Relaxed structures from a DFT study of P on Zr's site in HfZrO4 (P21)

They can include metastable forms and reference structures, such as a clean host or a free molecule. Learned potentials proposed many of the starting structures, and made any amorphous part.

A periodic cell (Hf32O128PZr31, atomic moments summing to 0.7 μB), relaxed in r2SCAN:
192
Lattice="10.1016 -10.1551 -0.0009 -10.1016 -10.1551 0.0009 -10.097 0 -10.5312" pbc="T T T"
Hf -13.956 -15.246 -10.357
Hf -9.02 -15.186 -10.359
Hf -19.077 -10.145 -10.415
Hf -8.924 -10.137 -10.359
Hf -3.858 -10.147 -10.356
Hf -13.969 -5.062 -10.366
Hf -8.921 -5.069 -10.358
Hf -13.945 -10.172 -10.348
O -2.894 -6.925 -9.869
O -2.845 -11.965 -9.84
O -12.927 -11.95 -9.827
O -7.891 -11.94 -9.834
O -12.965 -6.87 -9.829
O -7.894 -6.866 -9.828
O -7.846 -1.696 -9.783
O -7.937 -17.18 -9.72
O -0.196 -8.918 -9.39
O -10.427 -16.375 -9.308
O -5.248 -13.957 -9.32
O -10.272 -13.879 -9.333
O -15.335 -8.902 -9.321
O -10.289 -8.858 -9.326
O -5.25 -8.89 -9.336
O -10.287 -3.791 -9.33
O -5.229 -3.813 -9.34
O -5.275 -16.506 -9.159
O -15.278 -11.447 -9.098
O -10.273 -11.381 -9.134
O -5.218 -11.425 -9.119
O -0.15 -11.412 -9.127
O -10.286 -6.33 -9.117
O -5.239 -6.348 -9.126
O -7.874 -19.389 -8.574
O -12.972 -14.555 -8.613
O -7.951 -14.553 -8.627
O -2.897 -14.526 -8.611
O -2.878 -9.455 -8.612
O -12.983 -9.424 -8.605
O -7.941 -9.442 -8.607
O -7.931 -4.349 -8.613
P -8.283 -17.886 -8.336
Zr -13.913 -12.744 -8.051
Zr -8.923 -12.661 -8.066
Zr -3.828 -12.656 -8.054
Zr -13.97 -7.599 -8.073
Zr -8.912 -7.596 -8.062
Zr -3.853 -7.622 -8.074
Zr -8.911 -2.522 -8.059
Zr -6.215 -15.157 -7.77
Zr -11.216 -15.294 -7.736
Zr -16.23 -10.208 -7.68
Zr -11.269 -10.124 -7.73
Zr -6.228 -10.15 -7.738
Zr -1.102 -10.058 -7.727
Zr -11.285 -5.055 -7.726
Zr -6.225 -5.072 -7.734
O -7.273 -17.237 -7.334
O -12.247 -11.953 -7.191
O -7.191 -12.006 -7.196
O -2.13 -11.965 -7.198
O -12.288 -6.887 -7.177
O -7.212 -6.899 -7.177
O -2.161 -6.929 -7.205
O -7.193 -1.813 -7.182
O -4.855 -13.956 -6.681
O -9.902 -13.922 -6.677
O -14.932 -8.893 -6.658
O -9.915 -8.862 -6.666
O -4.876 -8.885 -6.674
O -9.922 -3.8 -6.668
O -4.884 -3.806 -6.672
O 0.201 -8.893 -6.576
O -4.969 -16.508 -6.482
O -9.892 -11.397 -6.473
O -4.852 -11.423 -6.457
O 0.228 -11.422 -6.484
O -9.912 -6.333 -6.466
O -4.852 -6.342 -6.461
O -14.934 -11.429 -6.449
O 0.062 -6.227 -6.345
O -7.241 -14.529 -5.997
O -2.212 -14.48 -5.969
O 2.908 -9.473 -5.956
O -12.286 -9.409 -5.958
O -7.252 -9.413 -5.967
O -2.212 -9.41 -5.979
O -7.26 -4.326 -5.967
O -2.234 -4.277 -5.987
Hf -11.269 -12.69 -5.451
Hf -1.17 -12.671 -5.453
Hf -1.121 -7.615 -5.458
Hf -6.228 -17.83 -5.387
Hf -6.219 -12.699 -5.439
Hf -11.273 -7.604 -5.434
Hf -6.215 -7.614 -5.435
Hf -6.23 -2.543 -5.419
Hf -8.945 -15.222 -5.105
Hf -3.888 -15.245 -5.106
Hf -13.946 -10.156 -5.077
Hf -3.864 -10.152 -5.105
Hf -8.924 -10.145 -5.093
Hf 1.155 -10.112 -5.116
Hf -8.932 -5.065 -5.097
Hf -3.861 -5.07 -5.103
O -2.867 -17.033 -4.58
O -7.892 -11.957 -4.573
O -2.85 -11.954 -4.571
O 2.202 -11.961 -4.562
O -7.891 -6.864 -4.551
O -2.826 -6.855 -4.564
O 2.207 -6.885 -4.614
O -2.834 -1.783 -4.554
O -5.242 -13.968 -4.082
O -0.198 -13.946 -4.067
O -10.291 -8.869 -4.069
O -5.239 -8.883 -4.068
O 4.867 -8.88 -4.059
O -5.243 -3.802 -4.062
O -0.203 -3.797 -4.07
O -0.203 -8.864 -4.017
O -5.231 -16.504 -3.853
O -0.192 -16.49 -3.882
O -10.269 -11.414 -3.862
O -5.234 -11.431 -3.853
O -0.182 -11.4 -3.884
O 4.878 -11.418 -3.855
O -5.238 -6.346 -3.861
O -0.14 -6.336 -3.802
O -2.901 -14.535 -3.356
O 2.175 -9.428 -3.357
O -2.889 -19.586 -3.345
O -7.932 -14.511 -3.345
O 2.152 -14.525 -3.339
O -7.934 -9.446 -3.338
O -2.895 -9.448 -3.342
O -2.894 -4.371 -3.334
Zr -3.856 -17.748 -2.777
Zr -8.913 -12.689 -2.809
Zr -3.861 -12.688 -2.803
Zr 1.183 -12.669 -2.821
Zr -8.92 -7.594 -2.811
Zr -3.836 -7.593 -2.838
Zr 1.19 -7.603 -2.781
Zr -3.863 -2.533 -2.792
Zr -6.23 -15.213 -2.465
Zr -1.186 -15.218 -2.475
Zr -6.235 -10.158 -2.47
Zr -11.294 -10.14 -2.47
Zr -1.173 -10.127 -2.472
Zr 3.867 -10.15 -2.459
Zr -6.243 -5.065 -2.458
Zr -1.174 -5.067 -2.47
O -2.141 -17.046 -1.927
O -7.217 -11.977 -1.907
O -2.157 -11.974 -1.934
O 2.895 -11.996 -1.921
O -7.206 -6.912 -1.866
O -2.144 -6.911 -1.916
O 2.896 -6.889 -1.921
O -2.149 -1.838 -1.926
O -4.871 -13.951 -1.41
O 0.182 -13.952 -1.396
O -9.918 -8.879 -1.427
O -4.859 -8.877 -1.398
O 0.189 -8.868 -1.385
O 5.23 -8.878 -1.408
O -4.876 -3.806 -1.394
O 0.183 -3.796 -1.404
O 0.252 -16.499 -1.251
O -4.857 -16.49 -1.202
O -9.905 -11.415 -1.2
O -4.857 -11.415 -1.183
O 0.204 -11.406 -1.214
O 5.245 -11.422 -1.192
O -4.813 -6.341 -1.227
O 0.196 -6.334 -1.173
O -2.201 -14.472 -0.712
O 2.846 -14.527 -0.682
O -7.251 -9.404 -0.685
O -2.193 -9.412 -0.694
O 2.847 -9.404 -0.706
O 7.895 -9.429 -0.723
O -2.2 -4.333 -0.693
O 2.843 -4.309 -0.695
Hf -6.218 -12.686 -0.154
Hf -1.169 -12.666 -0.185
Hf 3.869 -12.695 -0.168
Hf -6.125 -7.649 -0.24
Hf -1.172 -7.602 -0.162
Hf 3.886 -7.609 -0.167
Hf -1.175 -2.535 -0.168
Hf -1.141 -17.749 -0.142

A periodic cell (Hf16O64PZr15, charge +1), relaxed in r2SCAN:
96
Lattice="-0.0046 0 10.5321 10.0993 0 5.2652 -0.0023 10.1551 5.266" pbc="T T T"
O 2.086 0.257 1.896
P 0.88 2.982 3.134
O 2.389 3.15 3.26
O 0.287 1.604 3.55
O 5.179 1.271 3.866
O 0.155 6.315 3.883
O 0.167 3.821 4.295
O 2.831 5.767 4.534
O 2.836 0.72 4.553
Hf 3.828 2.459 5.174
Hf 1.215 5.17 5.568
O 2.094 8.142 5.863
O 2.2 3.321 5.963
O 7.36 3.351 6.021
O 9.79 1.175 6.287
O 4.83 6.315 6.44
O 4.843 1.266 6.473
O 4.915 3.778 6.69
O 7.206 0.731 7.113
O 2.196 0.725 7.164
O 7.148 5.789 7.17
O 2.155 5.793 7.25
Zr 1.19 2.515 7.736
Zr 6.193 7.622 7.703
Zr 1.176 7.697 7.729
Zr 6.253 2.542 7.753
Zr 8.955 0.076 7.927
Zr 3.802 10.121 8.022
Zr 3.878 5.064 8.075
Zr 8.809 5.128 8.079
O 2.896 3.235 8.542
O 2.913 8.257 8.618
O 7.923 8.277 8.58
O 7.955 3.266 8.651
O 0.093 1.249 8.98
O 5.265 1.234 9.107
O 5.239 6.338 9.136
O 0.176 6.413 9.135
O 5.237 8.874 9.289
O 0.182 9.042 9.289
O 5.24 3.798 9.352
O 0.069 3.81 9.514
O 7.943 0.763 9.748
O 2.812 0.752 9.798
O 2.856 5.829 9.827
O 7.875 5.802 9.824
Hf 3.883 7.596 10.348
Hf 3.851 2.522 10.355
Hf 8.914 7.608 10.368
Hf 8.786 2.498 10.469
Hf 1.261 5.025 10.739
Hf 6.192 5.084 10.722
Hf 1.261 10.063 10.733
Hf 6.171 10.122 10.674
O 2.332 3.409 11.107
O 2.203 8.328 11.246
O 7.223 8.351 11.204
O 7.194 3.299 11.255
O 9.963 1.219 11.583
O 4.828 1.241 11.719
O 4.827 6.332 11.745
O 9.866 6.344 11.772
O 4.861 8.879 11.92
O 9.855 8.852 11.895
O 4.859 3.796 11.991
O 9.896 3.782 12.06
O 7.255 0.796 12.336
O 7.209 5.802 12.441
O 0.202 3.683 12.452
O 2.159 5.838 12.459
Zr 6.16 2.511 13.023
Zr 1.153 7.578 13.039
Zr 6.262 7.625 13.005
Zr 3.841 5.11 13.28
Zr 3.871 10.137 13.343
Zr 8.899 5.107 13.389
O 7.787 3.321 13.906
O 2.87 8.325 13.861
O 7.948 8.374 13.852
O 5.2 6.319 14.361
O 4.998 3.78 14.621
O 0.148 8.875 14.573
O 5.239 8.861 14.579
O 7.783 0.712 14.951
O 7.823 5.901 15.085
Hf 8.827 2.396 15.535
Hf 3.848 7.581 15.602
Hf 8.929 7.628 15.597
Hf 6.183 5.049 15.939
Hf 6.218 10.147 15.925
Hf 1.146 10.135 15.956
O 7.274 8.412 16.508
O 9.83 6.229 17.004
O 4.836 8.863 17.146
O 9.93 8.812 17.178
Zr 8.877 10.083 18.507

A periodic cell (Hf16O64PZr15, charge +1), relaxed in HSE06:
96
Lattice="-0.0046 0 10.5321 10.0993 0 5.2652 -0.0023 10.1551 5.266" pbc="T T T"
O 2.03 1.228 1.869
P 1.294 2.395 2.648
O 2.445 3.159 3.365
O 0.347 1.566 3.62
O 5.167 1.25 3.803
O 0.165 6.376 3.853
O 2.844 0.711 4.499
O 2.807 5.833 4.511
Hf 3.811 2.471 5.143
Hf 1.175 5.075 5.481
O 2.198 3.302 5.998
O 7.309 3.315 6.011
O 2.296 8.598 6.071
O 9.695 1.084 6.308
O 4.835 1.256 6.446
O 4.873 6.327 6.429
O 4.884 3.785 6.702
O 2.225 0.734 7.149
O 7.174 0.711 7.137
O 2.237 5.922 7.137
O 7.207 5.756 7.178
Zr 6.227 2.533 7.737
Zr 6.266 7.555 7.716
Zr 1.228 2.488 7.768
Zr 1.177 7.622 7.753
Zr 8.884 0.008 7.971
Zr 3.869 5.089 8.048
Zr 3.879 10.125 8.026
Zr 8.93 5.007 8.144
O 7.906 3.221 8.599
O 2.845 3.333 8.602
O 7.908 8.347 8.6
O 2.816 8.443 8.638
O 0.087 1.249 9.009
O 5.246 1.224 9.091
O 0.154 6.383 9.108
O 5.199 6.351 9.102
O 5.239 3.802 9.337
O 5.19 8.894 9.296
O 0.153 8.989 9.312
O 0.085 3.797 9.594
O 7.971 0.727 9.737
O 9.976 3.999 9.67
O 2.786 5.951 9.728
O 2.759 0.853 9.779
O 7.85 5.868 9.757
Hf 3.862 7.616 10.348
Hf 3.891 2.537 10.362
Hf 8.871 2.521 10.421
Hf 8.907 7.591 10.367
Hf 1.095 0.022 10.648
Hf 1.283 5.053 10.738
Hf 6.23 5.074 10.704
Hf 1.241 10.084 10.703
Hf 6.183 10.12 10.685
O 2.579 3.652 11.22
O 7.233 8.372 11.227
O 7.268 3.319 11.258
O 2.206 8.369 11.272
O 9.966 1.209 11.624
O 4.835 1.218 11.71
O 4.836 6.315 11.711
O 9.905 6.324 11.743
O 4.977 3.796 12.024
O 9.951 8.83 11.952
O 4.86 8.864 11.962
O 9.974 3.768 12.188
O 7.269 0.788 12.331
O 0.385 3.429 12.432
O 7.252 5.836 12.418
O 2.207 5.931 12.447
Zr 6.22 2.504 13.012
Zr 1.167 7.598 13.039
Zr 6.237 7.589 13.009
Zr 3.825 5.067 13.247
Zr 3.865 10.13 13.348
Zr 8.901 5.082 13.379
O 7.806 3.332 13.915
O 2.808 8.398 13.938
O 7.908 8.353 13.862
O 5.172 6.308 14.321
O 5.02 3.772 14.621
O 5.203 8.844 14.613
O 0.142 8.903 14.606
O 7.76 0.746 14.929
O 7.828 5.879 15.065
Hf 8.814 2.409 15.567
Hf 3.832 7.594 15.64
Hf 8.928 7.584 15.62
Hf 6.25 10.121 15.927
Hf 6.198 5.042 15.951
O 7.288 8.381 16.511
O 9.859 6.154 17.019
O 9.925 8.796 17.209
O 4.925 8.861 17.228
Zr 8.876 10.099 18.509

A periodic cell (Hf16O64PZr15, net moment 1 μB), relaxed in HSE06:
96
Lattice="-0.0046 0 10.5321 10.0993 0 5.2652 -0.0023 10.1551 5.266" pbc="T T T"
O 2.245 0.92 1.967
P 1.813 2.412 2.204
O 2.804 3.081 3.206
O 0.189 6.398 3.843
O 5.271 1.266 3.863
O 0.187 1.259 3.954
O 0.039 3.943 4.182
O 2.857 5.789 4.527
O 2.918 0.677 4.572
O 7.923 0.715 4.551
Hf 3.877 2.475 5.151
Hf 1.155 0.047 5.419
Hf 1.148 5.091 5.424
O 7.165 3.217 5.923
O 2.198 3.275 5.943
O 2.232 8.442 6.014
O 9.914 1.241 6.429
O 4.866 1.252 6.481
O 4.868 6.325 6.455
O 4.844 3.791 6.693
O 2.19 0.744 7.182
O 7.243 0.726 7.192
O 2.185 5.831 7.182
O 7.217 5.751 7.174
Zr 6.253 2.54 7.715
Zr 1.175 2.561 7.739
Zr 1.183 7.629 7.729
Zr 6.28 7.553 7.74
Zr 9.005 0.094 8.073
Zr 8.974 5.024 8.058
Zr 3.851 5.08 8.072
Zr 3.986 10.097 8.129
O 7.92 3.243 8.588
O 2.886 8.344 8.615
O 7.934 8.354 8.592
O 2.87 3.266 8.672
O 0.182 1.292 9.113
O 5.216 1.265 9.116
O 5.197 6.342 9.113
O 0.169 6.351 9.127
O 0.221 3.809 9.302
O 5.269 3.806 9.308
O 0.218 8.888 9.302
O 5.249 8.878 9.353
O 2.846 0.741 9.839
O 7.89 0.741 9.814
O 2.835 5.787 9.843
O 7.86 5.878 9.796
Hf 3.968 2.496 10.298
Hf 8.961 2.543 10.343
Hf 8.917 7.618 10.342
Hf 3.85 7.599 10.374
Hf 1.114 0.008 10.651
Hf 1.07 5.121 10.71
Hf 6.241 5.084 10.691
Hf 6.272 10.149 10.728
O 7.236 3.297 11.244
O 7.245 8.344 11.241
O 2.195 8.352 11.247
O 2.143 3.121 11.354
O 4.866 1.245 11.746
O 4.853 6.342 11.747
O 9.902 6.369 11.738
O 9.906 1.308 11.785
O 4.817 3.797 11.921
O 9.948 8.903 11.944
O 9.94 3.829 11.993
O 4.882 8.876 11.977
O 2.156 5.767 12.44
O 7.218 0.748 12.452
O 7.214 5.8 12.453
Zr 6.236 2.556 12.984
Zr 1.164 7.647 12.979
Zr 6.266 7.636 13.017
Zr 8.908 0.038 13.323
Zr 3.887 5.148 13.294
Zr 8.906 5.081 13.332
Zr 3.845 10.129 13.331
O 7.894 3.292 13.896
O 2.868 8.321 13.889
O 7.934 8.374 13.871
O 5.229 6.356 14.371
O 5.105 3.807 14.572
O 0.184 8.917 14.573
O 5.22 8.882 14.625
O 7.885 5.844 15.083
Hf 3.865 7.604 15.648
Hf 8.919 7.653 15.602
Hf 8.952 2.559 15.666
Hf 6.218 5.047 15.958
Hf 6.252 10.132 15.975
O 7.253 8.353 16.513
O 9.745 3.945 17.035
O 9.924 6.435 17.002
O 9.92 8.939 17.19
O 4.908 8.849 17.253

A periodic cell (Hf16O64PZr15, charge -1), relaxed in HSE06:
96
Lattice="-0.0046 0 10.5321 10.0993 0 5.2652 -0.0023 10.1551 5.266" pbc="T T T"
O 2.271 0.962 1.914
P 1.737 2.514 2.269
O 2.989 3.088 3.169
O 5.256 1.261 3.844
O 0.198 6.398 3.847
O 0.127 1.196 4.009
O 0.014 3.95 4.204
O 7.893 0.721 4.532
O 2.868 5.777 4.539
O 2.894 0.689 4.56
Hf 3.879 2.496 5.106
Hf 1.144 0.038 5.425
Hf 1.152 5.084 5.427
O 7.157 3.207 5.928
O 2.192 3.262 5.923
O 2.231 8.433 6.016
O 9.83 1.189 6.415
O 4.849 1.253 6.463
O 4.869 6.334 6.463
O 4.844 3.799 6.688
O 2.176 0.73 7.182
O 7.21 0.704 7.197
O 2.186 5.818 7.184
O 7.22 5.763 7.187
Zr 6.245 2.529 7.714
Zr 1.18 2.556 7.745
Zr 1.185 7.618 7.742
Zr 6.269 7.577 7.743
Zr 8.984 0.077 8.076
Zr 8.969 5.02 8.06
Zr 3.859 5.079 8.073
Zr 3.929 10.136 8.097
O 7.911 3.24 8.582
O 2.885 3.264 8.642
O 7.938 8.349 8.593
O 2.881 8.353 8.611
O 0.185 1.292 9.13
O 5.198 1.264 9.101
O 0.168 6.335 9.126
O 5.206 6.344 9.112
O 0.241 3.799 9.295
O 5.263 3.805 9.314
O 0.216 8.855 9.312
O 5.244 8.877 9.343
O 2.84 0.747 9.821
O 7.843 0.754 9.802
O 2.839 5.8 9.833
O 7.873 5.879 9.803
Hf 3.941 2.512 10.321
Hf 8.957 2.53 10.344
Hf 8.924 7.622 10.346
Hf 3.855 7.606 10.369
Hf 1.125 0.032 10.698
Hf 1.098 5.09 10.725
Hf 6.249 5.083 10.691
Hf 6.253 10.151 10.715
O 2.196 8.349 11.249
O 7.246 8.347 11.241
O 2.207 3.204 11.332
O 7.257 3.301 11.25
O 4.884 1.26 11.728
O 4.861 6.344 11.739
O 9.905 6.36 11.74
O 9.894 1.306 11.81
O 4.878 3.812 11.918
O 9.953 3.825 12
O 4.876 8.875 11.969
O 9.954 8.881 11.962
O 7.222 0.736 12.446
O 2.169 5.773 12.458
O 7.224 5.803 12.457
Zr 6.248 2.55 12.988
Zr 1.167 7.648 12.985
Zr 6.258 7.631 13.013
Zr 8.91 0.04 13.34
Zr 3.895 5.114 13.296
Zr 8.917 5.071 13.333
Zr 3.84 10.138 13.328
O 7.919 3.278 13.889
O 2.871 8.319 13.89
O 7.93 8.36 13.876
O 5.228 6.355 14.372
O 5.187 3.815 14.58
O 0.19 8.923 14.59
O 5.22 8.88 14.615
O 7.892 5.832 15.088
Hf 3.864 7.604 15.643
Hf 8.92 7.632 15.613
Hf 8.947 2.557 15.669
Hf 6.227 5.053 15.97
Hf 6.239 10.135 15.969
O 7.244 8.345 16.51
O 9.696 3.97 16.996
O 9.942 6.431 17.009
O 4.89 8.864 17.246
O 9.914 8.935 17.197

A periodic cell (Hf16O64PZr15, charge +1), relaxed in DD-RSH-CAM:
96
Lattice="-0.0046 0 10.5321 10.0993 0 5.2652 -0.0023 10.1551 5.266" pbc="T T T"
O 2.033 1.252 1.854
P 1.297 2.381 2.653
O 2.42 3.157 3.376
O 0.338 1.566 3.601
O 5.152 1.244 3.781
O 0.145 6.379 3.833
O 2.837 0.713 4.487
O 2.783 5.844 4.485
Hf 3.802 2.451 5.143
Hf 1.177 5.064 5.481
O 2.22 3.32 6.019
O 7.32 3.321 6.024
O 2.315 8.615 6.089
O 9.69 1.059 6.288
O 4.852 1.249 6.428
O 4.891 6.318 6.406
O 4.902 3.779 6.73
O 7.19 0.735 7.12
O 2.251 0.76 7.131
O 2.266 5.949 7.112
O 7.228 5.778 7.158
Zr 6.229 2.519 7.743
Zr 6.273 7.539 7.72
Zr 1.234 2.473 7.769
Zr 1.185 7.607 7.76
Zr 3.863 5.075 8.045
Zr 3.88 10.105 8.025
Zr 8.926 5.009 8.143
O 7.884 3.249 8.609
O 2.81 3.361 8.632
O 7.887 8.368 8.615
O 2.793 8.459 8.656
O 0.069 1.248 8.991
O 5.227 1.212 9.076
O 5.18 6.342 9.078
O 0.131 6.383 9.091
O 5.164 8.892 9.319
O 0.133 8.99 9.331
O 5.221 3.791 9.36
O 0.066 3.803 9.624
O 7.953 0.747 9.71
O 9.962 4.004 9.676
O 7.837 5.881 9.739
O 2.76 5.966 9.707
O 2.736 0.874 9.763
Hf 3.881 2.526 10.366
Hf 8.869 2.51 10.41
Hf 3.853 7.6 10.353
Hf 8.904 7.58 10.373
Hf 1.097 0.01 10.647
Hf 1.293 5.041 10.74
Hf 6.24 5.053 10.703
Hf 1.25 10.071 10.701
Hf 6.189 10.108 10.684
O 7.254 8.39 11.245
O 7.296 3.328 11.275
O 2.635 3.698 11.26
O 2.228 8.386 11.294
O 9.987 1.21 11.601
O 4.847 1.211 11.697
O 4.853 6.301 11.686
O 9.923 6.321 11.728
O 9.969 8.818 11.976
O 4.88 8.852 11.987
O 5.015 3.785 12.051
O 9.998 3.767 12.209
O 7.292 0.806 12.308
O 0.406 3.41 12.433
O 7.276 5.856 12.401
O 2.222 5.959 12.431
Zr 6.239 2.484 13.019
Zr 1.172 7.593 13.046
Zr 6.241 7.571 13.016
Zr 3.818 5.049 13.225
Zr 8.876 10.15 13.227
Zr 3.862 10.115 13.341
Zr 8.898 5.072 13.374
O 7.788 3.355 13.935
O 7.885 8.377 13.874
O 2.784 8.422 13.958
O 5.15 6.299 14.291
O 4.99 3.771 14.64
O 5.184 8.836 14.636
O 0.123 8.903 14.625
O 7.736 0.766 14.906
O 7.808 5.897 15.047
Hf 8.806 2.398 15.568
Hf 3.82 7.576 15.641
Hf 8.923 7.577 15.623
Hf 6.201 5.022 15.944
Hf 6.253 10.11 15.926
O 7.308 8.401 16.527
O 9.878 6.15 17.007
O 9.94 8.791 17.227
O 4.946 8.849 17.251
Zr 8.869 10.088 18.504

A periodic cell (Hf16O64PZr15, net moment 1 μB), relaxed in DD-RSH-CAM:
96
Lattice="-0.0046 0 10.5321 10.0993 0 5.2652 -0.0023 10.1551 5.266" pbc="T T T"
O 2.276 0.955 1.957
O 2.801 3.108 3.204
O 5.255 1.262 3.844
O 0.167 6.388 3.818
O 0.157 1.23 3.959
O 0.014 3.939 4.205
O 7.903 0.736 4.532
O 2.843 5.805 4.509
O 2.901 0.695 4.563
Hf 3.874 2.463 5.153
Hf 1.155 0.036 5.42
Hf 1.155 5.077 5.424
O 7.179 3.232 5.942
O 2.215 3.292 5.954
O 2.248 8.458 6.03
O 9.916 1.222 6.411
O 4.886 6.318 6.434
O 4.883 1.247 6.463
O 4.86 3.783 6.713
O 7.261 0.745 7.177
O 2.211 0.768 7.17
O 7.241 5.772 7.161
O 2.21 5.856 7.165
Zr 1.18 2.548 7.747
Zr 6.26 2.527 7.717
Zr 6.287 7.539 7.744
Zr 1.186 7.619 7.734
Zr 9.001 0.082 8.07
Zr 8.968 5.005 8.056
Zr 3.85 5.07 8.065
Zr 3.979 10.084 8.13
O 7.902 3.264 8.601
O 2.865 8.364 8.629
O 7.911 8.376 8.609
O 2.857 3.287 8.68
O 0.17 1.28 9.098
O 5.194 1.258 9.089
O 0.155 6.333 9.104
O 5.182 6.337 9.091
O 0.207 3.794 9.315
O 5.257 3.798 9.322
O 0.202 8.869 9.32
O 5.222 8.88 9.377
O 2.826 0.758 9.825
O 7.858 0.764 9.796
O 2.817 5.807 9.822
O 7.84 5.894 9.78
Hf 3.969 2.478 10.292
Hf 8.95 2.524 10.348
Hf 8.909 7.601 10.343
Hf 3.84 7.586 10.374
Hf 1.071 5.114 10.701
Hf 6.245 5.07 10.689
Hf 6.278 10.141 10.727
O 7.255 3.314 11.264
O 2.212 8.371 11.266
O 7.261 8.361 11.256
O 2.165 3.147 11.358
O 4.887 1.238 11.724
O 4.866 6.332 11.731
O 9.921 6.36 11.719
O 9.919 1.304 11.779
O 4.835 3.788 11.941
O 9.961 3.823 12.015
O 4.899 8.868 12.004
O 9.965 8.89 11.967
O 7.239 0.769 12.439
O 2.176 5.784 12.423
O 7.235 5.824 12.436
P 1.847 2.434 12.725
Zr 6.24 2.543 12.989
Zr 1.165 7.632 12.98
Zr 6.273 7.629 13.021
Zr 8.904 0.027 13.322
Zr 3.891 5.145 13.289
Zr 8.9 5.064 13.326
Zr 3.838 10.113 13.327
O 7.873 3.313 13.908
O 2.842 8.343 13.905
O 7.915 8.398 13.885
O 5.214 6.354 14.347
O 5.091 3.809 14.591
O 0.165 8.908 14.593
O 5.199 8.877 14.648
O 7.871 5.857 15.066
Hf 8.91 7.637 15.602
Hf 8.947 2.547 15.673
Hf 3.857 7.592 15.652
Hf 1.111 10.147 15.916
Hf 6.224 5.035 15.956
Hf 6.254 10.116 15.974
O 7.271 8.369 16.531
O 9.757 3.939 17.046
O 9.947 6.434 16.976
O 9.936 8.934 17.215
O 4.926 8.841 17.282

A periodic cell (Hf16O64PZr15, charge -1), relaxed in DD-RSH-CAM:
96
Lattice="-0.0046 0 10.5321 10.0993 0 5.2652 -0.0023 10.1551 5.266" pbc="T T T"
O 2.308 0.999 1.901
P 1.777 2.521 2.261
O 5.242 1.254 3.824
O 0.176 6.388 3.82
O 0.095 1.161 4.011
O 2.878 0.706 4.549
O 7.873 0.744 4.517
O 2.851 5.792 4.521
Hf 3.874 2.484 5.108
Hf 1.145 0.028 5.428
Hf 1.156 5.073 5.428
O 7.169 3.223 5.947
O 2.208 3.284 5.933
O 2.251 8.454 6.034
O 4.866 1.247 6.44
O 9.833 1.164 6.394
O 4.888 6.329 6.44
O 4.859 3.792 6.71
O 7.229 0.729 7.181
O 2.198 0.754 7.17
O 2.212 5.846 7.166
O 7.244 5.787 7.17
Zr 6.242 2.513 7.717
Zr 1.188 7.605 7.748
Zr 6.274 7.563 7.745
Zr 1.184 2.542 7.752
Zr 8.976 0.056 8.07
Zr 8.962 5.003 8.057
Zr 3.856 5.068 8.066
Zr 3.926 10.122 8.1
O 7.887 3.263 8.596
O 2.861 8.374 8.627
O 7.914 8.374 8.612
O 2.867 3.286 8.656
O 0.171 1.282 9.116
O 5.173 1.258 9.075
O 0.152 6.317 9.101
O 5.19 6.338 9.09
O 0.224 3.784 9.311
O 5.244 3.798 9.336
O 0.202 8.836 9.333
O 5.22 8.877 9.367
O 10.085 3.953 9.492
O 2.818 0.764 9.808
O 7.813 0.778 9.78
O 2.822 5.823 9.814
O 7.847 5.898 9.786
Hf 3.937 2.49 10.323
Hf 8.947 2.512 10.35
Hf 8.917 7.602 10.349
Hf 3.848 7.594 10.372
Hf 1.125 0.012 10.692
Hf 1.101 5.081 10.716
Hf 6.254 5.066 10.692
Hf 6.259 10.14 10.717
O 2.227 3.23 11.344
O 7.278 3.318 11.268
O 2.216 8.371 11.266
O 7.265 8.365 11.254
O 4.908 1.252 11.707
O 4.877 6.333 11.72
O 9.924 6.353 11.719
O 9.911 1.301 11.798
O 4.899 3.804 11.942
O 9.976 3.822 12.024
O 4.894 8.867 11.995
O 9.973 8.869 11.986
O 7.246 0.756 12.431
O 2.192 5.792 12.439
O 7.244 5.828 12.441
Zr 6.256 2.537 12.991
Zr 1.172 7.632 12.985
Zr 6.265 7.623 13.015
Zr 8.909 0.031 13.339
Zr 3.898 5.106 13.291
Zr 8.91 5.056 13.325
Zr 3.834 10.123 13.323
O 2.989 3.105 13.701
O 7.899 3.301 13.903
O 2.848 8.341 13.906
O 7.908 8.381 13.894
O 5.213 6.352 14.347
O 5.174 3.812 14.602
O 0.168 8.912 14.612
O 5.198 8.873 14.64
O 7.875 5.846 15.073
Hf 3.855 7.591 15.646
Hf 8.914 7.616 15.612
Hf 8.941 2.545 15.675
Hf 6.231 5.04 15.968
Hf 6.241 10.119 15.967
O 7.266 8.363 16.527
O 9.695 3.974 16.995
O 9.968 6.432 16.98
O 9.932 8.929 17.224
O 4.909 8.857 17.275
